Relaxed point defects in Mg2GeO4 (Pnma)

Each is one defect in a periodic cell, named by the atoms that it adds and removes. Nearby atoms may have rearranged, and its site needn't be the most stable one. Unless it was free, the lattice is the bulk crystal's, which may come from another functional.

Ti in place of one Mg atom (Ge16Mg31O64Ti, charge -2), loosely relaxed in r2SCAN:
112
Lattice="0 -6.0233 -9.8262 0 6.0233 -9.8262 10.2929 -6.0233 0" pbc="T T T"
Ge 1.125 -1.242 -17.391
Mg 5.137 -3.01 -17.2
Ge 9.328 -4.539 -16.886
O 6.085 -1.526 -16.164
O 8.6 -5.909 -16.003
O 8.623 -3.139 -16.027
O 0.654 1.503 -16.049
O 5.789 -4.525 -15.878
O 3.451 -3.135 -15.903
O 3.414 0.086 -15.897
O 0.873 -1.603 -15.637
Ge 4.177 -4.534 -15.056
Mg 10.27 -6.083 -14.69
Mg 7.465 -4.538 -14.688
Mg 2.778 -1.572 -14.744
Mg 0.001 2.999 -14.715
Ge 6.097 -1.559 -14.403
O 9.363 -4.531 -13.699
O 6.863 -6.165 -13.576
O 4.486 -1.541 -13.589
O 6.835 -2.943 -13.549
O 1.698 -2.928 -13.421
O 1.681 -0.132 -13.401
O 9.644 -7.571 -13.344
O 4.212 -4.528 -13.309
Ge 0.977 -1.543 -12.557
Mg 5.183 -6.028 -12.289
Mg 2.302 -4.555 -12.348
Mg 5.128 -0.032 -12.285
Mg 2.299 1.491 -12.3
Mg 7.974 -7.518 -12.215
Mg 5.096 -3.073 -12.19
Mg 7.966 -1.512 -12.229
Ge 9.321 -4.486 -11.934
O 6.112 -7.558 -11.274
O 6.068 -1.534 -11.261
O 3.52 -6.095 -11.203
O 0.572 -4.47 -11.24
O 8.547 -9.143 -11.091
O 8.589 -5.891 -11.096
O 8.58 -3.101 -11.086
O 8.575 0.116 -11.112
O 0.636 1.535 -11.108
O 3.364 -3.22 -10.969
O 3.445 0.067 -10.983
O 5.773 1.475 -10.964
O 3.445 2.847 -11.001
O 5.658 -4.572 -10.868
O 0.942 -1.505 -10.8
O 0.947 4.532 -10.835
Ge 3.925 -4.709 -10.102
Ge 4.168 1.463 -10.131
Mg 2.851 -7.577 -9.932
Mg 0.064 -5.964 -9.865
Mg 2.843 -1.555 -9.857
Mg 7.402 -4.517 -9.792
Mg 0.004 -3.013 -9.823
Mg 0 0.022 -9.806
Mg 7.452 1.5 -9.782
Mg 0.025 3.088 -9.719
Ge 6.135 -7.527 -9.52
Ge 6.133 -1.517 -9.505
O 2.127 -5.395 -9.289
O 9.358 -10.523 -8.815
O 9.351 -4.491 -8.8
O 6.833 -8.931 -8.653
O 4.52 -7.504 -8.706
O 4.519 -1.517 -8.688
O 6.842 -0.107 -8.659
O 6.882 -6.16 -8.639
O 6.879 -2.89 -8.643
O 9.67 -7.518 -8.486
O 1.688 -2.892 -8.457
O 9.758 -1.378 -8.473
O 1.706 -0.094 -8.518
O 1.731 3.27 -8.494
O 4.197 1.506 -8.376
O 4.272 -4.536 -8.335
Ti 2.257 -4.768 -7.557
Ge 0.98 -1.474 -7.648
Mg 5.209 -6.022 -7.358
Mg 5.155 -3.02 -7.373
Mg 8.041 -1.502 -7.35
Mg 5.145 -0.01 -7.367
Mg 2.287 1.594 -7.413
Mg 7.985 -7.547 -7.325
Ge 9.301 -4.522 -7.048
O 6.107 -1.517 -6.367
O 8.571 -5.925 -6.203
O 8.563 -3.139 -6.199
O 0.616 1.474 -6.227
O 3.408 -3.146 -6.096
O 3.455 0.095 -6.078
O 5.753 -4.535 -6.015
O 0.928 -1.513 -5.898
Ge 4.129 -4.522 -5.227
Mg 10.267 -6.041 -4.907
Mg 7.436 -4.552 -4.874
Mg 10.258 -3.048 -4.886
Mg 2.829 -1.503 -4.948
Ge 6.144 -1.539 -4.613
O 9.296 -4.544 -3.915
O 4.529 -1.544 -3.811
O 6.824 -6.174 -3.74
O 6.846 -2.935 -3.742
O 1.674 -0.119 -3.652
O 9.653 -7.546 -3.571
O 1.699 -2.908 -3.607
O 4.182 -4.545 -3.473
Ge 0.981 -1.506 -2.761
Mg 5.14 -3.03 -2.459
Ge 9.244 -4.5 -2.161

Ti in place of one Mg atom (Ge16Mg31O64Ti, charge -1, atomic moments summing to 0.9 μB), loosely relaxed in r2SCAN:
112
Lattice="0 -6.0233 -9.8262 0 6.0233 -9.8262 10.2929 -6.0233 0" pbc="T T T"
Ge 1.105 -1.234 -17.394
Mg 5.131 -3.011 -17.203
Ge 9.347 -4.536 -16.876
O 6.081 -1.529 -16.154
O 8.599 -5.901 -16.009
O 8.616 -3.141 -16.029
O 0.651 1.514 -16.024
O 5.785 -4.527 -15.882
O 3.451 -3.146 -15.9
O 3.425 0.072 -15.875
O 0.865 -1.609 -15.634
Ge 4.179 -4.538 -15.061
Mg 2.77 -1.576 -14.751
Mg 10.275 -6.082 -14.691
Mg 7.463 -4.539 -14.694
Mg 10.287 -3.017 -14.713
Ge 6.086 -1.562 -14.399
O 9.356 -4.531 -13.689
O 6.862 -6.173 -13.586
O 6.827 -2.942 -13.555
O 4.481 -1.547 -13.587
O 1.695 -2.928 -13.416
O 1.675 -0.135 -13.388
O 9.643 -7.573 -13.341
O 4.215 -4.53 -13.32
Ge 0.971 -1.548 -12.559
Mg 2.306 -4.56 -12.354
Mg 5.186 -6.03 -12.29
Mg 5.121 -0.035 -12.283
Mg 2.294 1.495 -12.298
Mg 7.974 -7.526 -12.216
Mg 5.087 -3.084 -12.176
Mg 7.964 -1.51 -12.226
Ge 9.318 -4.491 -11.932
O 6.117 -7.564 -11.268
O 6.064 -1.537 -11.252
O 3.519 -6.108 -11.235
O 0.579 -4.472 -11.234
O 8.552 -9.151 -11.093
O 8.582 -5.89 -11.104
O 8.568 -3.113 -11.098
O 8.576 0.118 -11.111
O 0.626 1.535 -11.111
O 3.358 -3.234 -10.972
O 3.445 0.066 -10.971
O 5.768 1.472 -10.959
O 3.44 2.842 -10.994
O 5.636 -4.589 -10.858
O 0.94 -1.507 -10.807
O 0.937 4.528 -10.848
Ge 3.887 -4.734 -10.093
Ge 4.167 1.462 -10.133
Mg 2.842 -7.566 -9.929
Mg 2.84 -1.572 -9.857
Mg 0.088 -5.96 -9.849
Mg 10.289 -6.003 -9.807
Mg 7.384 -4.522 -9.794
Mg 0.006 -3.015 -9.815
Mg 7.455 1.494 -9.781
Mg 0.015 3.091 -9.717
Ge 6.133 -7.528 -9.521
Ge 6.124 -1.524 -9.503
O 2.185 -5.429 -9.314
O 9.358 -10.524 -8.8
O 9.341 -4.495 -8.798
O 6.827 -8.932 -8.658
O 4.525 -7.506 -8.714
O 4.518 -1.518 -8.688
O 6.831 -0.114 -8.666
O 6.886 -6.171 -8.642
O 6.881 -2.885 -8.649
O 9.662 -7.513 -8.489
O 1.683 -2.889 -8.455
O 9.736 -1.385 -8.489
O 1.697 -0.097 -8.51
O 1.723 3.275 -8.5
O 4.19 1.503 -8.385
O 4.292 -4.526 -8.345
Ge 0.969 -1.479 -7.652
Ti 2.29 -4.754 -7.523
Mg 5.209 -6.021 -7.361
Mg 5.161 -3.025 -7.375
Mg 8.045 -1.502 -7.352
Mg 5.14 -0.013 -7.369
Mg 2.275 1.607 -7.416
Mg 7.981 -7.55 -7.325
Ge 9.298 -4.519 -7.052
O 6.109 -1.519 -6.361
O 8.569 -5.919 -6.209
O 8.553 -3.147 -6.201
O 0.606 1.469 -6.23
O 3.408 -3.149 -6.081
O 3.458 0.093 -6.075
O 5.757 -4.534 -6.012
O 0.924 -1.507 -5.905
Ge 4.135 -4.528 -5.227
Mg 10.26 -6.04 -4.906
Mg 7.432 -4.557 -4.87
Mg 10.25 -3.051 -4.887
Mg 2.825 -1.505 -4.947
Ge 6.14 -1.545 -4.612
O 9.289 -4.547 -3.904
O 4.53 -1.55 -3.817
O 6.818 -6.184 -3.741
O 6.845 -2.933 -3.745
O 1.666 -0.12 -3.655
O 9.647 -7.546 -3.569
O 1.692 -2.899 -3.6
O 4.178 -4.545 -3.475
Ge 0.972 -1.498 -2.764
Mg 5.135 -3.029 -2.457
Ge 9.256 -4.507 -2.154

Ti in place of one Mg atom (Ge40Mg79O160Ti, charge +2), relaxed in r2SCAN:
280
Lattice="-10.2929 -6.0233 9.8262 10.2929 -6.0233 9.8262 0 6.0233 14.7394" pbc="T T T"
Mg -2.329 -1.521 2.488
O 0.938 -1.491 3.914
Mg 2.807 -1.555 4.913
Mg -0.046 -0.034 4.965
O -3.454 -2.904 6.076
O 1.696 -2.896 6.211
O 1.682 -0.12 6.209
O -0.635 -1.52 6.254
Ge 0.973 -1.514 7.075
Mg -5.154 -3.009 7.361
Mg 5.132 -3.01 7.366
Mg -2.321 -1.517 7.414
Ge -0.983 -4.523 7.684
Ge -0.989 1.507 7.69
O -4.216 -1.51 8.388
O 0.623 -4.517 8.498
O -1.711 -3.134 8.534
O -1.709 0.112 8.529
O 0.617 1.505 8.506
O -4.542 -4.519 8.718
O 5.759 -4.515 8.691
O 3.438 -3.123 8.661
O 3.441 0.113 8.66
O 0.939 -1.506 8.818
Ge -6.151 -4.52 9.501
Ge 4.152 -4.516 9.513
Mg 7.422 -4.523 9.845
Mg -0.002 -3.018 9.832
Mg 2.832 -1.509 9.795
Mg -0.009 -0.003 9.837
Mg -0.006 3.011 9.84
Mg -2.824 -4.519 9.855
Ge -4.17 -1.508 10.134
O -0.952 -4.521 10.845
O -0.954 1.506 10.849
O -3.467 -6.121 10.983
O 6.86 -6.143 10.988
O -3.469 -2.913 10.984
O 6.864 -2.9 10.986
O -5.783 -1.528 10.957
O 4.525 -1.514 10.95
O -3.455 -0.122 10.989
O 1.699 -6.138 11.123
O 1.698 -2.9 11.123
O 1.694 -0.119 11.123
O -0.635 -1.51 11.157
O -8.592 -6.028 11.283
O -6.19 -4.517 11.283
O 4.203 -4.519 11.262
Ge 0.975 -1.511 11.973
Mg 2.31 -4.519 12.246
Mg 2.315 1.491 12.244
Mg -2.306 -7.529 12.321
Mg -5.113 -6.026 12.258
Mg 5.139 -6.027 12.281
Ti -8.024 -4.519 12.309
Mg -5.115 -3.005 12.261
Mg 5.144 -3.014 12.281
Mg -2.307 -1.501 12.326
Mg 5.151 -0.013 12.275
Ge -0.98 -4.518 12.595
Ge 9.266 -4.518 12.576
Ge -0.979 1.512 12.599
O -4.225 -7.51 13.298
O 6.098 -7.528 13.301
O -4.223 -1.521 13.303
O 6.106 -1.514 13.297
O -1.714 -5.905 13.445
O 8.629 -5.914 13.446
O -9.625 -4.519 13.371
O 0.624 -4.519 13.415
O -1.717 -3.132 13.443
O 8.633 -3.121 13.446
O -1.706 0.122 13.446
O 0.631 1.512 13.415
O -1.693 2.91 13.446
O -6.959 -5.825 13.542
O -6.956 -3.206 13.542
O 3.451 -5.91 13.581
O -4.56 -4.517 13.598
O 5.785 -4.521 13.607
O 3.453 -3.127 13.575
O 3.453 0.094 13.571
O 0.943 -7.527 13.724
O 0.939 -1.506 13.722
O 0.964 4.541 13.745
Ge 4.173 -4.516 14.425
Ge 4.185 1.475 14.42
Ge -6.118 -4.516 14.463
Mg -0.002 -9.03 14.737
Mg 2.833 -7.526 14.702
Mg 0.002 -6.022 14.743
Mg -0.002 -3.011 14.738
Mg -7.481 -1.455 14.744
Mg 2.832 -1.515 14.7
Mg -0.003 0.001 14.739
Mg 0.004 3.011 14.722
Mg -2.818 -4.517 14.778
Mg 7.432 -4.516 14.808
Mg -2.835 1.51 14.776
Ge -4.17 -7.527 15.048
Ge 6.124 -1.495 15.048
Ge 6.119 -7.537 15.051
Ge -4.164 -1.507 15.054
O -5.788 -7.499 15.846
O -0.944 -4.519 15.759
O 9.347 -4.518 15.757
O -0.935 1.526 15.759
O -3.458 -8.917 15.895
O 4.515 -7.526 15.874
O -3.463 -6.126 15.891
O 6.853 -6.148 15.898
O -3.461 -2.912 15.893
O 6.852 -2.886 15.896
O -5.783 -1.533 15.852
O 4.518 -1.499 15.865
O -3.452 -0.115 15.901
O -3.44 3.13 15.901
O 1.694 -8.924 16.045
O 1.702 -6.139 16.05
O -8.608 -2.894 16.037
O 1.696 -2.893 16.033
O 1.694 -0.106 16.033
O 1.736 3.184 16.028
O -0.628 -7.531 16.079
O -0.633 -1.503 16.064
O -0.603 4.556 16.062
O -6.111 -4.518 16.19
O 4.211 -4.51 16.173
O 4.197 1.514 16.169
Ge 0.979 -7.53 16.893
Ge 0.975 -1.5 16.881
Ge 0.962 4.497 16.916
Mg -2.32 -7.523 17.224
Mg -5.146 -6.029 17.211
Mg 5.154 -6.011 17.19
Mg -8.002 -4.52 17.183
Mg 2.318 -4.504 17.153
Mg -5.141 -3.01 17.214
Mg 5.147 -2.999 17.191
Mg -2.307 -1.508 17.238
Mg 7.97 -1.494 17.243
Mg -5.15 -0.002 17.202
Mg 5.145 0.004 17.193
Mg 2.319 1.495 17.158
Ge -1.002 -10.541 17.49
Ge -0.971 -4.522 17.508
Ge -0.978 1.506 17.509
O -4.202 -7.535 18.208
O -4.2 -1.507 18.213
O 6.089 -1.497 18.213
O 0.6 -10.541 18.335
O -1.721 -9.153 18.349
O 0.637 -4.526 18.327
O 0.633 1.525 18.319
O -1.69 -5.92 18.354
O -1.699 -3.134 18.356
O 8.592 -3.12 18.358
O -1.7 0.117 18.356
O -1.686 2.911 18.35
O 3.418 -9.143 18.515
O 3.458 -5.881 18.481
O -4.52 -4.523 18.521
O 5.784 -4.508 18.518
O -6.85 -3.133 18.493
O 3.451 -3.108 18.486
O -6.847 0.11 18.5
O 3.442 0.123 18.484
O -4.521 1.504 18.528
O 5.768 1.517 18.515
O 3.439 2.908 18.489
O -9.348 -1.51 18.65
O 0.942 -1.504 18.631
O 0.964 -7.555 18.656
Ge -6.126 -4.525 19.341
Ge 4.181 -4.49 19.336
Ge -6.127 1.503 19.349
Ge 4.164 1.511 19.336
Mg -0.072 -9.027 19.607
Mg 2.879 -7.458 19.565
Mg 0.007 -6.023 19.635
Mg 0.001 -3.013 19.65
Mg -7.456 -1.511 19.624
Mg 2.829 -1.496 19.613
Mg -2.83 -4.521 19.686
Mg 7.454 -4.512 19.695
Mg -0.001 -0.003 19.652
Mg -2.839 1.5 19.691
Mg -0.01 2.996 19.669
Ge -4.164 -7.538 19.959
Ge -4.168 -1.509 19.965
Ge 6.116 -1.502 19.963
O -0.938 -10.542 20.666
O -0.929 -4.539 20.671
O -0.952 1.499 20.673
O -3.433 -6.15 20.807
O -3.443 -2.901 20.808
O 6.839 -2.894 20.812
O -5.774 -1.514 20.785
O 4.51 -1.505 20.781
O -3.453 -0.116 20.816
O 6.839 -0.111 20.81
O 1.738 -6.198 20.944
O 1.696 -2.906 20.947
O 1.695 -0.117 20.945
O -0.601 -7.568 20.975
O -8.594 -2.897 20.966
O -0.629 -1.513 20.976
O 9.663 -1.5 20.997
O -8.598 -0.114 20.96
O 1.701 -9.032 21.111
O -6.088 -4.53 21.088
O 4.197 -4.523 21.086
O -6.104 1.502 21.104
O 4.191 1.515 21.085
Ge 0.963 -7.511 21.832
Ge -9.315 -1.505 21.809
Ge 0.977 -1.511 21.795
Mg -2.324 -7.516 22.139
Mg 5.146 -6.019 22.11
Mg 2.321 -4.506 22.076
Mg -5.133 -3.029 22.1
Mg 5.141 -3.008 22.109
Mg -2.309 -1.508 22.141
Mg 7.964 -1.512 22.135
Mg -5.151 -0.009 22.1
Mg 5.135 0.002 22.105
Mg 2.305 1.495 22.074
Ge -0.976 -4.517 22.421
O -4.211 -1.507 23.124
O 6.087 -1.503 23.127
O 0.635 -4.536 23.234
O -1.681 -5.923 23.263
O -1.699 -3.13 23.27
O -1.711 0.112 23.273
O 8.571 0.118 23.261
O 3.443 -5.915 23.408
O -4.504 -4.532 23.429
O 5.774 -4.522 23.435
O -6.832 -3.157 23.393
O 3.445 -3.131 23.405
O -6.877 0.105 23.427
O 3.438 0.114 23.402
O 0.944 -1.51 23.545
O 0.942 -7.545 23.57
Ge 4.169 -4.519 24.256
Mg -7.413 -1.579 24.476
Mg 2.831 -1.505 24.53
Mg 10.22 -0.01 24.519
Mg -0.044 -9.001 24.619
Mg -0.007 -6.008 24.585
Mg -2.831 -4.514 24.604
Mg 0.003 -3.009 24.567
Mg 0.002 -0.002 24.566
Ge -4.169 -1.501 24.87
Ge 6.122 -1.506 24.875
O -0.949 -4.51 25.588
O -3.446 -6.129 25.724
O -3.456 -2.887 25.726
O -5.783 -1.48 25.692
O 4.519 -1.508 25.697
O -0.633 -7.516 25.909
O 1.7 -6.14 25.871
O 1.698 -2.899 25.865
O -0.631 -1.504 25.894
O 4.199 -4.526 26.006
Ge 0.974 -7.525 26.73
Ge 0.978 -1.505 26.712
Mg 2.311 -4.509 26.995
Mg -5.149 -3.011 27.018
Mg 5.142 -3.014 27.026
Ge -0.981 -4.512 27.338
O -1.703 -5.904 28.186
O 0.625 -4.517 28.156
O -1.707 -3.121 28.184
O 3.447 -3.128 28.327
Mg -0.004 -6.023 29.481
Mg -2.845 -4.519 29.506
O -0.953 -4.514 30.488
Mg 2.286 -4.518 31.889

Ti in place of one Mg atom (Ge16Mg31O64Ti, charge +2), loosely relaxed in HSE06:
112
Lattice="0 -6.0233 -9.8262 0 6.0233 -9.8262 10.2929 -6.0233 0" pbc="T T T"
Ge 0.971 -1.519 -17.478
Mg 5.15 -3.015 -17.201
Ge 9.28 -4.52 -16.9
O 6.087 -1.495 -16.182
O 0.681 1.501 -16.121
O 8.637 -5.911 -16.037
O 8.639 -3.13 -16.037
O 5.777 -4.519 -15.869
O 3.453 -3.133 -15.898
O 3.34 0.202 -15.949
O 0.948 -1.497 -15.746
Ge 4.177 -4.519 -15.052
Mg 10.26 -6.062 -14.69
Mg 7.438 -4.52 -14.674
Mg 10.26 -2.98 -14.69
Mg 2.818 -1.553 -14.747
Ge 6.129 -1.503 -14.437
O 9.355 -4.521 -13.725
O 6.842 -6.152 -13.589
O 6.841 -2.888 -13.589
O 4.519 -1.482 -13.643
O 9.674 -7.55 -13.386
O 1.7 -2.899 -13.436
O 1.69 -0.132 -13.432
O 4.199 -4.519 -13.305
Ge 0.984 -1.522 -12.577
Mg 5.141 -6.03 -12.294
Mg 2.293 -4.521 -12.326
Mg 5.141 -3.008 -12.294
Mg 5.163 -0.001 -12.29
Mg 2.306 1.502 -12.317
Mg 7.977 -7.529 -12.249
Mg 7.977 -1.511 -12.249
Ge 9.326 -4.52 -11.973
O 6.088 -7.526 -11.269
O 6.088 -1.512 -11.268
O 0.598 -4.521 -11.156
O 0.632 1.503 -11.155
O 8.575 -9.16 -11.136
O 8.609 -5.908 -11.132
O 8.609 -3.132 -11.132
O 8.575 0.12 -11.136
O 3.427 -5.91 -10.97
O 3.428 -3.127 -10.969
O 3.46 0.129 -11.006
O 5.775 1.504 -10.968
O 3.461 2.88 -11.006
O 5.753 -4.52 -10.934
O 0.97 -1.536 -10.824
O 0.97 4.541 -10.825
Ge 4.15 -4.519 -10.156
Ge 4.183 1.504 -10.151
Mg 10.225 -9.033 -9.871
Mg 2.885 -7.586 -9.912
Mg 2.885 -1.451 -9.913
Mg 10.225 -0.008 -9.87
Mg 7.473 -4.52 -9.806
Mg 0.012 -0.006 -9.842
Mg 7.437 1.503 -9.808
Mg 0.013 3.011 -9.842
Ge 6.134 -7.53 -9.527
Ge 6.135 -1.51 -9.526
O 9.355 -10.544 -8.806
O 9.379 -4.521 -8.811
O 6.854 -8.91 -8.673
O 4.53 -7.513 -8.709
O 6.847 -6.137 -8.682
O 6.846 -2.903 -8.681
O 4.53 -1.525 -8.709
O 6.855 -0.13 -8.673
O 9.703 -7.568 -8.502
O 9.704 -1.472 -8.502
O 1.741 -0.185 -8.529
O 1.741 3.189 -8.529
O 1.711 -6.026 -8.366
O 4.101 -4.52 -8.379
O 1.709 -3.019 -8.365
O 4.201 1.503 -8.406
Ge 0.971 -1.5 -7.652
Mg 5.187 -6.03 -7.404
Mg 5.184 -3.007 -7.402
Mg 5.151 -0.001 -7.376
Mg 2.334 1.502 -7.404
Mg 7.981 -7.525 -7.342
Ti 2.271 -4.522 -7.348
Mg 7.982 -1.516 -7.342
Ge 9.325 -4.52 -7.068
O 6.088 -1.52 -6.356
O 0.636 1.503 -6.262
O 8.606 -5.91 -6.231
O 8.607 -3.13 -6.231
O 5.734 -4.521 -6.066
O 3.342 -3.217 -6.124
O 3.453 0.118 -6.072
O 0.948 -1.52 -5.919
Ge 4.18 -4.519 -5.207
Mg 7.466 -4.52 -4.885
Mg 2.818 -1.462 -4.921
Mg -0.001 0.007 -4.905
Mg 0 2.999 -4.904
Ge 6.129 -1.513 -4.61
O 9.344 -4.521 -3.902
O 6.84 -6.134 -3.775
O 6.84 -2.906 -3.776
O 4.519 -1.533 -3.816
O 9.674 -7.515 -3.56
O 1.69 -2.887 -3.606
O 1.7 -0.12 -3.61
O 4.19 -4.519 -3.487
Ge 0.984 -1.497 -2.751
Mg 5.163 -3.015 -2.464
Ge 9.294 -4.52 -2.162

Ti in place of one Mg atom (Ge16Mg31O64Ti, charge +1, atomic moments summing to 0.9 μB), loosely relaxed in HSE06:
112
Lattice="0 -6.0233 -9.8262 0 6.0233 -9.8262 10.2929 -6.0233 0" pbc="T T T"
Ge 0.964 -1.535 -17.495
Mg 5.147 -3.014 -17.199
Ge 9.277 -4.52 -16.887
O 6.093 -1.504 -16.174
O 0.622 1.503 -16.1
O 8.599 -5.913 -16.04
O 8.599 -3.126 -16.039
O 5.769 -4.52 -15.867
O 3.449 -3.131 -15.896
O 3.421 0.15 -15.931
O 0.942 -1.505 -15.756
Ge 4.168 -4.52 -15.056
Mg 2.828 -1.527 -14.764
Mg 10.268 -6.04 -14.721
Mg 7.445 -4.52 -14.691
Mg 10.268 -3 -14.721
Ge 6.129 -1.507 -14.43
O 9.347 -4.52 -13.719
O 6.841 -6.147 -13.587
O 6.841 -2.894 -13.587
O 4.522 -1.494 -13.629
O 9.67 -7.538 -13.399
O 1.698 -2.897 -13.434
O 1.693 -0.124 -13.44
O 4.198 -4.52 -13.31
Ge 0.979 -1.511 -12.59
Mg 5.145 -6.029 -12.292
Mg 2.303 -4.521 -12.32
Mg 5.144 -3.011 -12.292
Mg 5.154 -0.002 -12.287
Mg 2.309 1.503 -12.32
Mg 7.978 -7.53 -12.249
Mg 7.978 -1.509 -12.249
Ge 9.319 -4.52 -11.972
O 6.09 -7.529 -11.262
O 6.09 -1.511 -11.262
O 0.627 1.503 -11.161
O 8.589 -9.156 -11.132
O 8.602 -5.908 -11.132
O 0.615 -4.52 -11.149
O 8.601 -3.131 -11.132
O 8.589 0.116 -11.132
O 3.441 -5.911 -10.972
O 5.769 -4.52 -10.957
O 3.441 -3.128 -10.972
O 3.454 0.12 -10.992
O 5.773 1.503 -10.962
O 3.455 2.888 -10.991
O 0.956 -1.519 -10.84
O 0.956 4.526 -10.841
Ge 4.17 -4.519 -10.159
Ge 4.176 1.504 -10.148
Mg 2.855 -7.562 -9.881
Mg 2.855 -1.477 -9.881
Mg 10.258 -9.031 -9.844
Mg 7.467 -4.521 -9.802
Mg 0.003 0 -9.837
Mg 10.258 -0.009 -9.844
Mg 7.45 1.503 -9.8
Mg 0.003 3.007 -9.838
Ge 6.128 -7.534 -9.519
Ge 6.128 -1.507 -9.519
O 9.348 -10.544 -8.801
O 9.36 -4.52 -8.804
O 6.846 -8.919 -8.675
O 4.527 -7.521 -8.704
O 6.848 -6.143 -8.679
O 6.848 -2.898 -8.68
O 4.526 -1.518 -8.704
O 6.847 -0.122 -8.675
O 9.677 -7.542 -8.502
O 9.678 -1.498 -8.501
O 1.713 -0.137 -8.53
O 1.713 3.143 -8.53
O 1.702 -6.112 -8.442
O 4.191 -4.52 -8.398
O 1.702 -2.928 -8.443
O 4.201 1.503 -8.403
Ge 0.963 -1.483 -7.669
Mg 5.185 -6.029 -7.383
Ti 2.308 -4.52 -7.397
Mg 5.184 -3.01 -7.383
Mg 5.148 -0.002 -7.373
Mg 2.324 1.503 -7.403
Mg 7.977 -7.526 -7.339
Mg 7.977 -1.514 -7.339
Ge 9.32 -4.52 -7.059
O 6.092 -1.512 -6.348
O 0.63 1.503 -6.251
O 8.601 -5.909 -6.223
O 8.602 -3.13 -6.222
O 3.421 -3.166 -6.105
O 3.449 0.115 -6.07
O 5.767 -4.52 -6.048
O 0.942 -1.512 -5.93
Ge 4.187 -4.52 -5.22
Mg 7.467 -4.52 -4.877
Mg 2.827 -1.49 -4.938
Mg -0.001 0.002 -4.907
Mg 0 3.004 -4.906
Ge 6.129 -1.511 -4.604
O 9.349 -4.52 -3.89
O 6.843 -6.139 -3.766
O 6.842 -2.901 -3.766
O 4.522 -1.521 -3.803
O 9.67 -7.526 -3.573
O 1.693 -2.894 -3.614
O 1.698 -0.122 -3.608
O 4.195 -4.52 -3.488
Ge 0.979 -1.507 -2.764
Mg 5.154 -3.014 -2.461
Ge 9.309 -4.52 -2.146

Ti in place of one Mg atom (Ge16Mg31O64Ti, atomic moments summing to 1.7 μB), relaxed in HSE06:
112
Lattice="0 -6.0233 -9.8262 0 6.0233 -9.8262 10.2929 -6.0233 0" pbc="T T T"
Ge 0.964 -1.546 -17.513
Mg 5.146 -3.015 -17.197
Ge 9.292 -4.52 -16.889
O 6.104 -1.518 -16.17
O 0.59 1.503 -16.051
O 8.583 -5.909 -16.045
O 8.583 -3.131 -16.045
O 5.766 -4.52 -15.867
O 3.446 -3.135 -15.896
O 3.504 0.075 -15.873
O 0.942 -1.51 -15.768
Ge 4.167 -4.52 -15.053
Mg 2.837 -1.522 -14.767
Mg 10.275 -6.03 -14.74
Mg 7.448 -4.52 -14.702
Mg 10.275 -3.01 -14.74
Ge 6.121 -1.513 -14.425
O 9.334 -4.52 -13.72
O 6.844 -6.144 -13.584
O 6.844 -2.897 -13.584
O 4.524 -1.516 -13.606
O 9.664 -7.533 -13.414
O 1.694 -2.894 -13.437
O 1.691 -0.121 -13.448
O 4.195 -4.52 -13.308
Ge 0.971 -1.505 -12.601
Mg 5.149 -6.024 -12.283
Mg 2.307 -4.52 -12.317
Mg 5.149 -3.015 -12.284
Mg 5.142 -0.004 -12.285
Mg 2.305 1.503 -12.326
Mg 7.98 -7.533 -12.248
Mg 7.98 -1.506 -12.248
Ge 9.305 -4.52 -11.976
O 6.094 -7.533 -11.26
O 6.094 -1.507 -11.26
O 0.625 -4.52 -11.154
O 0.615 1.503 -11.168
O 8.597 -9.156 -11.13
O 8.589 -5.906 -11.133
O 8.589 -3.133 -11.133
O 8.597 0.116 -11.13
O 3.45 -5.908 -10.978
O 5.772 -4.52 -10.966
O 3.451 -3.131 -10.977
O 3.447 0.117 -10.983
O 5.766 1.503 -10.958
O 3.447 2.891 -10.983
O 0.941 -1.499 -10.858
O 0.941 4.505 -10.858
Ge 4.174 -4.52 -10.146
Ge 4.167 1.504 -10.141
Mg 2.832 -7.541 -9.863
Mg 2.832 -1.498 -9.863
Mg 10.284 -6.019 -9.836
Mg 7.451 -4.52 -9.795
Mg 0 -3.007 -9.827
Mg 10.284 -3.021 -9.836
Mg 7.455 1.503 -9.797
Mg 0 6.013 -9.828
Ge 6.124 -7.538 -9.516
Ge 6.124 -1.503 -9.517
O 9.347 -10.543 -8.806
O 9.335 -4.52 -8.805
O 6.842 -8.925 -8.675
O 4.526 -7.529 -8.697
O 6.853 -6.154 -8.676
O 6.853 -2.887 -8.676
O 4.527 -1.51 -8.697
O 6.842 -0.115 -8.675
O 1.691 -6.206 -8.557
O 1.691 -2.834 -8.557
O 9.659 -7.518 -8.502
O 9.659 -1.522 -8.502
O 1.682 -0.089 -8.533
O 1.681 3.095 -8.533
O 4.283 -4.52 -8.399
O 4.201 1.503 -8.397
Ge 0.964 -1.47 -7.687
Mg 5.191 -6.03 -7.362
Ti 2.358 -4.52 -7.387
Mg 5.191 -3.01 -7.362
Mg 5.146 -0.002 -7.371
Mg 2.31 1.503 -7.405
Mg 7.983 -7.532 -7.337
Mg 7.983 -1.508 -7.337
Ge 9.311 -4.52 -7.061
O 6.104 -1.498 -6.344
O 8.596 -5.907 -6.216
O 8.596 -3.132 -6.216
O 0.618 1.503 -6.244
O 3.445 0.119 -6.07
O 5.786 -4.52 -6.039
O 3.505 -3.091 -6.046
O 0.942 -1.506 -5.942
Ge 4.186 -4.52 -5.228
Mg 10.29 -6.025 -4.913
Mg 7.461 -4.52 -4.872
Mg 10.29 -3.015 -4.913
Mg 2.837 -1.494 -4.941
Ge 6.121 -1.505 -4.599
O 9.347 -4.52 -3.887
O 6.838 -6.145 -3.76
O 6.838 -2.896 -3.76
O 4.524 -1.5 -3.78
O 9.664 -7.531 -3.588
O 1.691 -2.897 -3.622
O 1.695 -0.124 -3.611
O 4.195 -4.52 -3.484
Ge 0.972 -1.513 -2.775
Mg 5.142 -3.013 -2.459
Ge 9.319 -4.52 -2.142
